Relaxed structures: F-43m InP(110) on P63/mmc AgAlO2(10-10)

3 cells of InP(110) on 2 of AgAlO2(10-10), with [001] along [1-210]; the film is strained by −2.1% and −2.5% in the plane and +1.9% along its normal. The learned potential PET-MAD placed the film on the substrate, for up to three pairs of terminations. DFT then relaxed up to 6 Å on each side of the interface, with the rest of the substrate held and the rest of the film rigid, and the same atoms of each slab alone.

The interface (32 Ag, 32 Al, 33 In, 64 O and 33 P atoms), relaxed in r2SCAN+rVV10:
194
Lattice="5.7384 0 0 0 12.2236 0 0 0 56" pbc="T T F"
Ag 0.002 3.053 6.65
Ag 2.872 3.053 6.65
O 2.868 0.948 6.831
O 5.737 0.948 6.831
O 2.867 5.158 6.831
O 5.737 5.158 6.831
Al 1.434 0.211 7.668
Al 4.303 0.211 7.668
Al 1.434 5.895 7.667
Al 4.303 5.895 7.667
O 2.868 7.041 8.369
O 5.737 7.041 8.369
Ag 0.001 9.167 8.371
Ag 2.87 9.167 8.371
O 2.868 11.29 8.371
O 5.737 11.29 8.371
Ag 1.435 3.055 9.247
Ag 4.304 3.055 9.247
O 1.435 0.957 9.356
O 4.304 0.957 9.356
O 1.434 5.152 9.356
O 4.303 5.152 9.356
Al 0 6.134 10.12
Al 2.869 6.134 10.12
Al 0 12.2 10.12
Al 2.869 12.2 10.12
O 1.435 7.079 10.936
O 4.304 7.079 10.936
Ag 1.436 9.167 10.907
Ag 4.305 9.167 10.907
O 1.434 11.254 10.936
O 4.303 11.254 10.936
O 0 0.942 11.777
O 2.869 0.942 11.777
Ag 0.001 3.056 11.753
Ag 2.87 3.056 11.753
O 0 5.169 11.777
O 2.869 5.169 11.777
Al 1.435 0 12.598
Al 4.304 0 12.598
Al 1.435 6.112 12.598
Al 4.304 6.112 12.598
O 0 7.065 13.427
O 2.869 7.065 13.427
Ag 0 9.168 13.427
Ag 2.869 9.168 13.427
O 0 11.27 13.427
O 2.869 11.27 13.427
O 1.435 0.954 14.255
O 4.304 0.954 14.255
Ag 1.435 3.056 14.255
Ag 4.304 3.056 14.255
O 1.435 5.158 14.255
O 4.304 5.158 14.255
Al 0 0 15.083
Al 2.869 0 15.083
Al 0 6.112 15.083
Al 2.869 6.112 15.083
O 1.435 7.065 15.911
O 4.304 7.065 15.911
Ag 1.435 9.168 15.911
Ag 4.304 9.168 15.911
O 1.435 11.27 15.911
O 4.304 11.27 15.911
O 0 0.954 16.74
O 2.869 0.954 16.74
Ag 0 3.056 16.74
Ag 2.869 3.056 16.74
O 0 5.158 16.74
O 2.869 5.158 16.74
Al 1.435 0 17.568
Al 4.304 0 17.568
Al 1.435 6.112 17.568
Al 4.304 6.112 17.568
O 0 7.065 18.396
O 2.869 7.065 18.396
Ag 0 9.168 18.396
Ag 2.869 9.168 18.396
O 0 11.27 18.396
O 2.869 11.27 18.396
O 1.435 0.954 19.224
O 4.304 0.954 19.224
Ag 1.435 3.056 19.224
Ag 4.304 3.056 19.224
O 1.435 5.158 19.224
O 4.304 5.158 19.224
Al 0 0 20.053
Al 2.869 0 20.053
Al 0 6.112 20.053
Al 2.869 6.112 20.053
O 1.437 7.059 20.883
O 4.301 7.06 20.879
Ag 1.436 9.168 20.889
Ag 4.306 9.168 20.898
O 1.437 11.277 20.884
O 4.301 11.276 20.879
O 2.87 0.963 21.718
O 5.737 0.966 21.714
O 2.87 5.15 21.718
O 5.737 5.147 21.715
Ag 0 3.056 21.757
Ag 2.869 3.056 21.759
Al 1.439 0.023 22.525
Al 4.299 0.021 22.526
Al 1.439 6.09 22.526
Al 4.299 6.093 22.527
O 2.88 7.062 23.35
O 5.728 7.067 23.301
O 5.728 11.271 23.301
Ag 0.024 9.169 23.397
Ag 2.86 9.169 23.396
O 2.88 11.277 23.351
O 1.428 0.97 24.229
O 1.428 5.144 24.23
O 4.307 0.953 24.265
Ag 1.435 3.058 24.321
Ag 4.304 3.057 24.33
O 4.307 5.162 24.266
Al 0.022 6.258 24.941
Al 0.022 12.082 24.941
Al 2.843 6.21 25.018
Al 2.843 12.129 25.018
O 1.407 7.03 25.768
Ag 4.337 9.17 25.831
O 1.407 11.31 25.769
O 4.35 6.96 25.898
O 4.35 11.381 25.898
Ag 1.408 9.17 25.998
P 2.674 1.151 27.703
P 2.674 4.968 27.703
In 4.066 6.996 28.13
P 2.846 9.171 28.081
In 4.065 11.346 28.13
In 4.058 3.06 28.402
In 1.515 1.022 29.981
In 1.515 5.098 29.982
P 0.006 7.095 30.029
P 0.005 11.248 30.028
In 1.428 9.171 30.115
P 0.05 3.06 30.164
P 2.86 1.021 32.156
In 4.326 3.06 32.233
P 2.86 5.099 32.156
In 4.361 7.12 32.171
P 2.883 9.172 32.199
In 4.362 11.224 32.171
In 1.49 1.022 34.301
P 0.013 3.06 34.301
In 1.49 5.096 34.301
P 0.013 7.134 34.301
In 1.49 9.171 34.301
P 0.013 11.209 34.301
P 2.882 1.023 36.422
In 4.359 3.059 36.422
P 2.882 5.097 36.422
In 4.359 7.133 36.422
P 2.882 9.172 36.422
In 4.359 11.208 36.422
In 1.49 1.022 38.544
P 0.013 3.06 38.544
In 1.49 5.096 38.544
P 0.013 7.134 38.544
In 1.49 9.171 38.544
P 0.013 11.209 38.544
P 2.882 1.023 40.665
In 4.359 3.059 40.665
P 2.882 5.097 40.665
In 4.359 7.133 40.665
P 2.882 9.172 40.665
In 4.359 11.208 40.665
In 1.49 1.022 42.787
P 0.013 3.06 42.787
In 1.49 5.096 42.787
P 0.013 7.134 42.787
In 1.49 9.171 42.787
P 0.013 11.209 42.787
P 2.85 1.024 44.931
In 4.336 3.062 44.871
P 2.85 5.099 44.931
In 4.336 7.137 44.871
P 2.85 9.173 44.931
In 4.336 11.211 44.871
P 0.005 3.062 46.994
P 0.005 7.136 46.994
P 0.005 11.211 46.994
In 1.483 1.024 47.109
In 1.483 5.098 47.109
In 1.483 9.173 47.109
In 3.939 3.065 48.719
In 3.939 7.14 48.719
In 3.939 11.214 48.719
P 2.68 1.027 49.389
P 2.68 5.101 49.389
P 2.68 9.176 49.389

The strained slab of F-43m InP(110) alone (33 In and 33 P atoms), relaxed in r2SCAN+rVV10:
66
Lattice="5.7384 0 0 0 12.2236 0 0 0 35.84" pbc="T T F"
P 2.658 1.024 7.062
P 2.658 5.098 7.062
P 2.658 9.173 7.061
In 3.923 3.061 7.737
In 3.923 7.135 7.736
In 3.923 11.21 7.736
In 1.479 1.022 9.339
In 1.479 5.097 9.339
In 1.479 9.171 9.339
P 5.732 3.06 9.469
P 5.732 7.134 9.469
P 5.732 11.209 9.469
P 2.832 1.022 11.527
P 2.832 5.097 11.527
P 2.832 9.171 11.527
In 4.319 3.06 11.587
In 4.319 7.134 11.587
In 4.319 11.209 11.587
In 1.473 1.02 13.677
P 5.734 3.059 13.677
In 1.473 5.095 13.677
P 5.734 7.133 13.677
In 1.473 9.169 13.677
P 5.734 11.208 13.677
P 2.865 1.021 15.798
In 4.342 3.058 15.798
P 2.865 5.096 15.798
In 4.342 7.132 15.798
P 2.865 9.17 15.798
In 4.342 11.207 15.798
In 1.473 1.02 17.92
P 5.734 3.059 17.92
In 1.473 5.095 17.92
P 5.734 7.133 17.92
In 1.473 9.169 17.92
P 5.734 11.208 17.92
P 2.865 1.021 20.041
In 4.342 3.058 20.041
P 2.865 5.096 20.041
In 4.342 7.132 20.041
P 2.865 9.17 20.041
In 4.342 11.207 20.041
In 1.473 1.02 22.163
P 5.734 3.059 22.163
In 1.473 5.095 22.163
P 5.734 7.133 22.163
In 1.473 9.169 22.163
P 5.734 11.208 22.163
In 4.319 3.061 24.247
In 4.319 7.135 24.247
In 4.319 11.21 24.247
P 2.834 1.023 24.307
P 2.834 5.098 24.307
P 2.834 9.172 24.307
P 5.727 3.06 26.37
P 5.727 7.135 26.37
P 5.727 11.209 26.37
In 1.466 1.023 26.484
In 1.466 5.097 26.484
In 1.466 9.172 26.484
In 3.922 3.064 28.095
In 3.922 7.138 28.095
In 3.922 11.213 28.095
P 2.664 1.025 28.765
P 2.664 5.1 28.765
P 2.664 9.175 28.765
